Relaxed crystal structures

ZnGaSnSb3 (I-42d), relaxed in r2SCAN+rVV10:
{"group": "I-42d", "cell": {"a": 6.218, "c": 37.445}, "sites": [["Ga", "4a", 0, 0, 0], ["Ga", "4b", 0, 0, 0.5], ["Zn", "8c", 0, 0, 0.1676], ["Sn", "8c", 0, 0, 0.3327], ["Sb", "8d", 0.2216, 0.25, 0.125], ["Sb", "16e", 0.2366, 0.7369, 0.04]]}

Hf2SnSb3 (P-4m2), relaxed in r2SCAN+rVV10:
{"group": "P-4m2", "cell": {"a": 4.045, "c": 8.628}, "sites": [["Hf", "2g", 0, 0.5, 0.2658], ["Sn", "1a", 0, 0, 0], ["Sb", "1b", 0.5, 0.5, 0], ["Sb", "2g", 0, 0.5, 0.6141]]}

Hf2SnSb3 (P21/m), relaxed in r2SCAN+rVV10:
{"group": "P2_1/m", "cell": {"a": 7.326, "b": 3.951, "c": 9.694, "beta": 90.03}, "sites": [["Hf", "2e", 0.2409, 0.25, 0.3379], ["Hf", "2e", 0.738, 0.25, 0.1628], ["Sb", "2e", 0.0662, 0.25, 0.654], ["Sb", "2e", 0.5755, 0.25, 0.8535], ["Sn", "2e", 0.1279, 0.25, 0.0458], ["Sb", "2e", 0.6337, 0.25, 0.4534]]}
